Relaxed crystal structures

RbNiAsO4 (R-3), relaxed in r2SCAN+U:
{"group": "R-3", "cell": {"a": 5.024, "c": 29.685}, "sites": [["Rb", "6c", 0, 0, 0.2107], ["Ni", "6c", 0, 0, 0.3345], ["As", "6c", 0, 0, 0.058], ["O", "6c", 0, 0, 0.1144], ["O", "18f", 0.0071, 0.3451, 0.6267]]}

NiTe2O5 (Pnma), relaxed in r2SCAN+U:
{"group": "Pnma", "cell": {"a": 8.915, "b": 12.133, "c": 8.511}, "sites": [["Ni", "8d", 0.0184, 0.1228, 0.0152], ["Te", "4c", 0.107, 0.25, 0.7002], ["Te", "4c", 0.3363, 0.25, 0.1811], ["Te", "8d", 0.1485, 0.5128, 0.3381], ["O", "4c", 0.1243, 0.25, 0.1541], ["O", "4c", 0.4685, 0.25, 0.6309], ["O", "8d", 0.0091, 0.6286, 0.4021], ["O", "8d", 0.1162, 0.5137, 0.1198], ["O", "8d", 0.1534, 0.6302, 0.8218], ["O", "8d", 0.1906, 0.1129, 0.8533]]}

NiTe2O5 (Pnma), relaxed in r2SCANh:
{"group": "Pnma", "cell": {"a": 8.862, "b": 12.089, "c": 8.524}, "sites": [["Ni", "8d", 0.0192, 0.1225, 0.0152], ["Te", "4c", 0.107, 0.25, 0.7019], ["Te", "4c", 0.3389, 0.25, 0.1819], ["Te", "8d", 0.1478, 0.5126, 0.3369], ["O", "4c", 0.127, 0.25, 0.1522], ["O", "4c", 0.4699, 0.25, 0.6289], ["O", "8d", 0.0099, 0.6293, 0.3991], ["O", "8d", 0.1163, 0.5138, 0.1198], ["O", "8d", 0.152, 0.6304, 0.8217], ["O", "8d", 0.1901, 0.1113, 0.853]]}

NiFeO(PO4) (Pnma), relaxed in r2SCAN+U:
{"group": "Pnma", "cell": {"a": 7.203, "b": 6.402, "c": 7.507}, "sites": [["Ni", "4a", 0, 0, 0], ["Fe", "4c", 0.1426, 0.25, 0.2924], ["P", "4c", 0.3699, 0.25, 0.8567], ["O", "4c", 0.0421, 0.25, 0.5268], ["O", "4c", 0.1923, 0.25, 0.9725], ["O", "4c", 0.3976, 0.25, 0.3535], ["O", "8d", 0.1327, 0.5568, 0.235]]}

Ni2Mn3O8 (Pmn21), relaxed in r2SCAN+U:
{"group": "Pmn2_1", "cell": {"a": 5.698, "b": 4.888, "c": 9.315}, "sites": [["Mn", "2a", 0, 0.2948, 0.625], ["Mn", "4b", 0.2397, 0.1972, 0.1295], ["Ni", "2a", 0, 0.6868, 0.3454], ["Ni", "2a", 0, 0.7103, 0.9358], ["O", "2a", 0, 0.063, 0.0196], ["O", "2a", 0, -0.0373, 0.5198], ["O", "4b", 0.2737, 0.512, 0.0076], ["O", "2a", 0, 0.338, 0.2389], ["O", "2a", 0, 0.6228, 0.7324], ["O", "4b", 0.265, 0.8755, 0.2354]]}

NiMnIn2O6 (P21/c), relaxed in r2SCAN+U:
{"group": "P2_1/c", "cell": {"a": 5.139, "b": 5.352, "c": 9.136, "beta": 124.02}, "sites": [["Ni", "2a", 0, 0, 0], ["Mn", "2d", 0.5, 0, 0.5], ["In", "4e", 0.2246, 0.0631, 0.7472], ["O", "4e", 0.1406, 0.1896, 0.4377], ["O", "4e", 0.2448, 0.7062, 0.4281], ["O", "4e", 0.3882, 0.0577, 0.2621]]}

NiIn2GeO6 (P21/c), relaxed in r2SCAN+U:
{"group": "P2_1/c", "cell": {"a": 5.137, "b": 5.346, "c": 9.188, "beta": 123.81}, "sites": [["Ni", "2a", 0, 0, 0], ["Ge", "2d", 0.5, 0, 0.5], ["In", "4e", 0.2229, 0.0612, 0.7463], ["O", "4e", 0.1444, 0.1885, 0.4379], ["O", "4e", 0.2431, 0.7092, 0.4252], ["O", "4e", 0.3936, 0.0606, 0.2655]]}
